Relaxed surfaces of IrV3O9 (C2/c)

Miller indices refer to the conventional cell with roughly a = 14.4 Å, b = 7.1 Å, c = 10.3 Å, beta = 126.2°. A slab's termination, or an adsorbate's site, needn't be the most stable one. Unless it was free, the lattice is the bulk crystal's, which may come from another functional.

A (110) slab (8 Ir, 72 O and 24 V atoms), relaxed in r2SCAN with the first 58 atoms held:
104
Lattice="8.9235 0 0 -4.419 15.0392 0 0 0 26.5242" pbc="T T F"
O 0 0 10.287
Ir 1.126 3.76 10.287
O 5.588 3.76 10.287
O 2.252 7.52 10.287
O -1.083 11.279 10.287
Ir 3.378 11.279 10.287
V 0.552 7.1 10.419
V 2.804 14.619 10.419
O 0.422 5.508 10.92
O 2.675 13.027 10.92
O 2.913 4.193 11.016
O 5.165 11.713 11.016
O 6.463 0.624 11.484
O -0.208 8.143 11.484
V 4.434 3.825 11.609
V -2.237 11.344 11.609
O 2.327 0.248 11.796
O 4.579 7.767 11.796
O 0.65 2.923 12.011
O 2.902 10.442 12.011
O 4.442 2.354 12.41
O -2.23 9.874 12.41
O 5.047 5.097 12.669
O -1.624 12.616 12.669
V 5.216 6.789 13.111
V -1.455 14.309 13.111
O 7.08 2.737 13.23
O 0.409 10.257 13.23
Ir 5.827 1.211 13.262
O -2.097 7.205 13.294
Ir -0.844 8.731 13.262
O 0.155 14.724 13.294
V -0.233 3.153 13.414
V 2.019 10.672 13.414
O -0.064 4.846 13.855
O 2.188 12.365 13.855
O 7.212 0.068 14.114
O 0.541 7.588 14.114
O 4.333 7.019 14.513
O -2.338 14.539 14.513
O 0.404 2.175 14.728
O 2.656 9.695 14.728
V 0.549 6.117 14.915
V 2.801 13.637 14.915
O 5.191 1.799 15.04
O -1.481 9.318 15.04
O 2.07 5.749 15.508
O 4.322 13.269 15.508
O 4.561 4.435 15.604
O -2.111 11.954 15.604
V 4.431 2.842 16.106
V -2.24 10.362 16.106
O 2.731 2.423 16.237
O -0.605 6.182 16.237
Ir 3.857 6.182 16.237
O 4.983 9.942 16.237
Ir -2.814 13.702 16.237
O 1.647 13.702 16.237
O 0.77 15.002 6.297
O -2.177 8.16 7.002
V -0.736 8.428 7.549
V 5.717 0.698 7.715
O -0.36 10.136 7.733
O 6.082 2.403 7.81
Ir -0.629 14.591 7.778
O 6.985 5.01 8.234
O 0.092 12.861 8.26
O 1.503 4.532 8.727
O 2.319 14.758 8.733
O -0.206 7.361 8.828
O 3.817 12.106 8.769
V 6.794 3.634 8.971
V 0.097 11.336 8.983
O 4.739 7.037 9.133
O -2.005 14.376 9.107
O 4.125 9.601 9.626
O 1.576 10.877 9.632
O 1.868 2.018 9.714
O -0.643 3.158 9.687
V 3.966 7.973 10.143
V 1.672 0.426 10.18
V 3.311 9.516 16.345
V 1.017 1.969 16.381
O 5.626 6.784 16.838
O 3.115 7.924 16.81
O 0.858 0.341 16.898
O -1.013 14.104 16.892
O 0.244 2.905 17.391
O 2.569 10.606 17.417
V 0.467 13.646 17.542
V -1.811 6.308 17.553
O 5.189 2.581 17.696
O 3.48 5.41 17.797
O -1.755 10.223 17.791
O -3.253 12.875 17.755
O 6.922 4.932 18.29
O 0.472 12.121 18.264
O -1.1 7.539 18.714
Ir 1.193 10.391 18.746
V -0.734 9.244 18.809
O 0.924 14.845 18.791
V 5.719 1.515 18.975
O 7.16 1.782 19.522
O -0.206 9.979 20.227

A (110) slab (8 Ir, 72 O and 24 V atoms), relaxed in r2SCAN with the first 73 atoms held:
104
Lattice="8.9235 0 0 -4.419 15.0392 0 0 0 26.5242" pbc="T T F"
O 0.77 15.002 5.047
O -2.177 8.16 5.752
V -0.736 8.428 6.299
V 5.717 0.698 6.465
O -0.36 10.136 6.483
Ir -0.629 14.591 6.528
O 6.082 2.403 6.56
O 6.985 5.01 6.984
O 0.092 12.861 7.01
O 1.503 4.532 7.477
O 3.817 12.106 7.519
O 2.319 14.758 7.483
O -0.206 7.361 7.578
V 6.794 3.634 7.721
V 0.097 11.336 7.733
O 4.739 7.037 7.883
O -2.005 14.376 7.857
O -0.643 3.158 8.437
O 4.125 9.601 8.376
O 1.576 10.877 8.382
O 1.868 2.018 8.464
V 1.672 0.426 8.93
V 3.966 7.973 8.893
O 0 0 9.037
Ir 1.126 3.76 9.037
O 5.588 3.76 9.037
O 2.252 7.52 9.037
O -1.083 11.279 9.037
Ir 3.378 11.279 9.037
V 0.552 7.1 9.169
V 2.804 14.619 9.169
O 0.422 5.508 9.67
O 2.675 13.027 9.67
O 2.913 4.193 9.766
O 5.165 11.713 9.766
O 6.463 0.624 10.234
O -0.208 8.143 10.234
V 4.434 3.825 10.359
V -2.237 11.344 10.359
O 2.327 0.248 10.546
O 4.579 7.767 10.546
O 0.65 2.923 10.761
O 2.902 10.442 10.761
O 4.442 2.354 11.16
O -2.23 9.874 11.16
O 5.047 5.097 11.419
O -1.624 12.616 11.419
V 5.216 6.789 11.861
V -1.455 14.309 11.861
Ir 5.827 1.211 12.012
O 7.08 2.737 11.98
O -2.097 7.205 12.044
Ir -0.844 8.731 12.012
O 0.409 10.257 11.98
O 0.155 14.724 12.044
V -0.233 3.153 12.164
V 2.019 10.672 12.164
O -0.064 4.846 12.605
O 2.188 12.365 12.605
O 7.212 0.068 12.864
O 0.541 7.588 12.864
O 4.333 7.019 13.263
O -2.338 14.539 13.263
O 0.404 2.175 13.478
O 2.656 9.695 13.478
V 0.549 6.117 13.665
V 2.801 13.637 13.665
O 5.191 1.799 13.79
O -1.481 9.318 13.79
O 2.07 5.749 14.258
O 4.322 13.269 14.258
O 4.561 4.435 14.354
O -2.111 11.954 14.354
V -2.275 10.359 14.828
V 4.475 2.833 14.887
O 4.96 9.909 14.871
O -0.571 6.175 14.985
O 1.66 13.739 15.024
V 1.073 1.953 15.119
O 2.824 2.377 15.102
Ir 3.843 6.143 15.056
V 3.3 9.486 15.088
Ir -2.851 13.665 15.072
O 5.62 6.728 15.635
O 3.114 7.903 15.599
O 0.864 0.338 15.672
O -1.042 14.053 15.72
O 0.308 2.901 16.119
O 2.588 10.606 16.155
V -1.785 6.289 16.31
V 0.474 13.649 16.322
O 5.315 2.593 16.443
O -1.807 10.212 16.522
O 3.454 5.351 16.598
O -3.317 12.818 16.564
O 6.997 4.921 17.07
O 0.517 12.129 17.055
O -1.086 7.543 17.445
V -0.746 9.254 17.521
Ir 1.2 10.373 17.468
O 0.915 14.867 17.561
V 5.785 1.517 17.736
O 7.238 1.723 18.28
O -0.211 9.975 18.942

A (110) slab with H2O added as an adsorbate (2 H, 8 Ir, 73 O and 24 V atoms), relaxed in r2SCAN with the first 73 atoms held:
107
Lattice="8.9235 0 0 -4.419 15.0392 0 0 0 26.5242" pbc="T T F"
O 0.77 15.002 5.047
O -2.177 8.16 5.752
V -0.736 8.428 6.299
V 5.717 0.698 6.465
O -0.36 10.136 6.483
Ir -0.629 14.591 6.528
O 6.082 2.403 6.56
O 6.985 5.01 6.984
O 0.092 12.861 7.01
O 1.503 4.532 7.477
O 3.817 12.106 7.519
O 2.319 14.758 7.483
O -0.206 7.361 7.578
V 6.794 3.634 7.721
V 0.097 11.336 7.733
O 4.739 7.037 7.883
O -2.005 14.376 7.857
O -0.643 3.158 8.437
O 4.125 9.601 8.376
O 1.576 10.877 8.382
O 1.868 2.018 8.464
V 1.672 0.426 8.93
V 3.966 7.973 8.893
O 0 0 9.037
Ir 1.126 3.76 9.037
O 5.588 3.76 9.037
O 2.252 7.52 9.037
O -1.083 11.279 9.037
Ir 3.378 11.279 9.037
V 0.552 7.1 9.169
V 2.804 14.619 9.169
O 0.422 5.508 9.67
O 2.675 13.027 9.67
O 2.913 4.193 9.766
O 5.165 11.713 9.766
O 6.463 0.624 10.234
O -0.208 8.143 10.234
V 4.434 3.825 10.359
V -2.237 11.344 10.359
O 2.327 0.248 10.546
O 4.579 7.767 10.546
O 0.65 2.923 10.761
O 2.902 10.442 10.761
O 4.442 2.354 11.16
O -2.23 9.874 11.16
O 5.047 5.097 11.419
O -1.624 12.616 11.419
V 5.216 6.789 11.861
V -1.455 14.309 11.861
Ir 5.827 1.211 12.012
O 7.08 2.737 11.98
O -2.097 7.205 12.044
Ir -0.844 8.731 12.012
O 0.409 10.257 11.98
O 0.155 14.724 12.044
V -0.233 3.153 12.164
V 2.019 10.672 12.164
O -0.064 4.846 12.605
O 2.188 12.365 12.605
O 7.212 0.068 12.864
O 0.541 7.588 12.864
O 4.333 7.019 13.263
O -2.338 14.539 13.263
O 0.404 2.175 13.478
O 2.656 9.695 13.478
V 0.549 6.117 13.665
V 2.801 13.637 13.665
O 5.191 1.799 13.79
O -1.481 9.318 13.79
O 2.07 5.749 14.258
O 4.322 13.269 14.258
O 4.561 4.435 14.354
O -2.111 11.954 14.354
V -2.274 10.362 14.825
V 4.361 2.834 14.865
O 4.974 9.872 14.87
O 1.54 13.573 14.869
O -0.568 6.183 14.997
Ir 3.848 6.156 15.058
V 3.306 9.508 15.078
Ir -2.797 13.641 15.071
V 0.864 1.961 15.157
O 2.578 2.562 15.194
O 1.027 0.36 15.491
O 5.629 6.738 15.669
O 3.093 7.923 15.658
O -0.977 14.082 15.801
O 8.256 2.229 16.084
O 2.643 10.639 16.152
V -1.753 6.376 16.327
V 0.605 13.771 16.324
O 5.292 2.721 16.351
O -1.806 10.312 16.537
O 3.396 5.42 16.628
O -3.292 12.817 16.586
V 6.694 1.786 16.941
O 5.958 0.123 16.965
O 7.101 5.027 17.136
O 0.736 12.285 17.134
H 2.508 8.114 17.281
O -0.987 7.691 17.395
V -0.709 9.409 17.517
Ir 1.281 10.436 17.529
O 2.216 8.652 18.064
O 6.898 2.155 18.445
H 1.747 8.077 18.682
O -0.188 10.101 18.966

A (110) slab with NH3 added as an adsorbate (3 H, 8 Ir, 1 N, 72 O and 24 V atoms), relaxed in r2SCAN with the first 73 atoms held:
108
Lattice="8.9235 0 0 -4.419 15.0392 0 0 0 26.5242" pbc="T T F"
O 0.77 15.002 5.047
O -2.177 8.16 5.752
V -0.736 8.428 6.299
V 5.717 0.698 6.465
O -0.36 10.136 6.483
Ir -0.629 14.591 6.528
O 6.082 2.403 6.56
O 6.985 5.01 6.984
O 0.092 12.861 7.01
O 1.503 4.532 7.477
O 3.817 12.106 7.519
O 2.319 14.758 7.483
O -0.206 7.361 7.578
V 6.794 3.634 7.721
V 0.097 11.336 7.733
O 4.739 7.037 7.883
O -2.005 14.376 7.857
O -0.643 3.158 8.437
O 4.125 9.601 8.376
O 1.576 10.877 8.382
O 1.868 2.018 8.464
V 1.672 0.426 8.93
V 3.966 7.973 8.893
O 0 0 9.037
Ir 1.126 3.76 9.037
O 5.588 3.76 9.037
O 2.252 7.52 9.037
O -1.083 11.279 9.037
Ir 3.378 11.279 9.037
V 0.552 7.1 9.169
V 2.804 14.619 9.169
O 0.422 5.508 9.67
O 2.675 13.027 9.67
O 2.913 4.193 9.766
O 5.165 11.713 9.766
O 6.463 0.624 10.234
O -0.208 8.143 10.234
V 4.434 3.825 10.359
V -2.237 11.344 10.359
O 2.327 0.248 10.546
O 4.579 7.767 10.546
O 0.65 2.923 10.761
O 2.902 10.442 10.761
O 4.442 2.354 11.16
O -2.23 9.874 11.16
O 5.047 5.097 11.419
O -1.624 12.616 11.419
V 5.216 6.789 11.861
V -1.455 14.309 11.861
Ir 5.827 1.211 12.012
O 7.08 2.737 11.98
O -2.097 7.205 12.044
Ir -0.844 8.731 12.012
O 0.409 10.257 11.98
O 0.155 14.724 12.044
V -0.233 3.153 12.164
V 2.019 10.672 12.164
O -0.064 4.846 12.605
O 2.188 12.365 12.605
O 7.212 0.068 12.864
O 0.541 7.588 12.864
O 4.333 7.019 13.263
O -2.338 14.539 13.263
O 0.404 2.175 13.478
O 2.656 9.695 13.478
V 0.549 6.117 13.665
V 2.801 13.637 13.665
O 5.191 1.799 13.79
O -1.481 9.318 13.79
O 2.07 5.749 14.258
O 4.322 13.269 14.258
O 4.561 4.435 14.354
O -2.111 11.954 14.354
V -2.278 10.361 14.822
V 4.362 2.834 14.864
O 4.965 9.894 14.886
O 1.544 13.573 14.869
O -0.563 6.196 15.005
Ir 3.85 6.156 15.054
V 3.297 9.511 15.087
Ir -2.797 13.642 15.071
V 0.864 1.961 15.156
O 2.578 2.562 15.195
O 1.026 0.36 15.491
O 3.114 7.922 15.613
O 5.632 6.738 15.674
O -0.978 14.091 15.797
O 8.257 2.232 16.086
O 2.616 10.598 16.205
V -1.753 6.373 16.333
V 0.604 13.78 16.322
O 5.291 2.724 16.351
O -1.804 10.297 16.532
O 3.403 5.427 16.631
O -3.288 12.816 16.588
V 6.695 1.792 16.941
O 5.962 0.131 16.965
O 7.1 5.015 17.129
O 0.728 12.307 17.136
O -1.015 7.678 17.438
H 2.388 8.029 17.439
V -0.734 9.399 17.543
Ir 1.249 10.422 17.58
N 2.114 8.643 18.215
O 6.899 2.161 18.447
H 2.962 8.858 18.735
H 1.517 8.111 18.846
O -0.271 10.124 18.994

A (110) slab (8 Ir, 72 O and 24 V atoms), relaxed in r2SCAN with the first 73 atoms held:
104
Lattice="8.9235 0 0 -4.419 15.0392 0 0 0 26.5242" pbc="T T F"
O 0.77 15.002 5.047
O -2.177 8.16 5.752
V -0.736 8.428 6.299
V 5.717 0.698 6.465
O -0.36 10.136 6.483
Ir -0.629 14.591 6.528
O 6.082 2.403 6.56
O 6.985 5.01 6.984
O 0.092 12.861 7.01
O 1.503 4.532 7.477
O 3.817 12.106 7.519
O 2.319 14.758 7.483
O -0.206 7.361 7.578
V 6.794 3.634 7.721
V 0.097 11.336 7.733
O 4.739 7.037 7.883
O -2.005 14.376 7.857
O -0.643 3.158 8.437
O 4.125 9.601 8.376
O 1.576 10.877 8.382
O 1.868 2.018 8.464
V 1.672 0.426 8.93
V 3.966 7.973 8.893
O 0 0 9.037
Ir 1.126 3.76 9.037
O 5.588 3.76 9.037
O 2.252 7.52 9.037
O -1.083 11.279 9.037
Ir 3.378 11.279 9.037
V 0.552 7.1 9.169
V 2.804 14.619 9.169
O 0.422 5.508 9.67
O 2.675 13.027 9.67
O 2.913 4.193 9.766
O 5.165 11.713 9.766
O 6.463 0.624 10.234
O -0.208 8.143 10.234
V 4.434 3.825 10.359
V -2.237 11.344 10.359
O 2.327 0.248 10.546
O 4.579 7.767 10.546
O 0.65 2.923 10.761
O 2.902 10.442 10.761
O 4.442 2.354 11.16
O -2.23 9.874 11.16
O 5.047 5.097 11.419
O -1.624 12.616 11.419
V 5.216 6.789 11.861
V -1.455 14.309 11.861
Ir 5.827 1.211 12.012
O 7.08 2.737 11.98
O -2.097 7.205 12.044
Ir -0.844 8.731 12.012
O 0.409 10.257 11.98
O 0.155 14.724 12.044
V -0.233 3.153 12.164
V 2.019 10.672 12.164
O -0.064 4.846 12.605
O 2.188 12.365 12.605
O 7.212 0.068 12.864
O 0.541 7.588 12.864
O 4.333 7.019 13.263
O -2.338 14.539 13.263
O 0.404 2.175 13.478
O 2.656 9.695 13.478
V 0.549 6.117 13.665
V 2.801 13.637 13.665
O 5.191 1.799 13.79
O -1.481 9.318 13.79
O 2.07 5.749 14.258
O 4.322 13.269 14.258
O 4.561 4.435 14.354
O -2.111 11.954 14.354
V -2.275 10.355 14.833
V 4.365 2.839 14.864
O 4.959 9.909 14.873
O 1.564 13.564 14.887
O -0.57 6.183 14.983
Ir 3.851 6.159 15.06
V 3.297 9.5 15.095
Ir -2.788 13.649 15.068
V 0.871 1.972 15.156
O 2.58 2.565 15.194
O 1.012 0.37 15.492
O 3.113 7.911 15.601
O 5.628 6.743 15.66
O -0.986 14.125 15.77
O -0.625 2.299 16.089
O 2.587 10.614 16.161
O 5.287 2.772 16.348
V -1.755 6.363 16.33
V 0.607 13.87 16.318
O -1.796 10.261 16.508
O 3.422 5.376 16.591
O -3.296 12.841 16.579
O 5.994 0.221 16.919
V 6.717 1.872 16.939
O 7.091 4.988 17.098
O 0.733 12.459 17.244
O -1.034 7.642 17.408
V -0.689 9.372 17.539
Ir 1.2 10.569 17.481
O 6.904 2.216 18.449
O -0.232 10.158 18.947
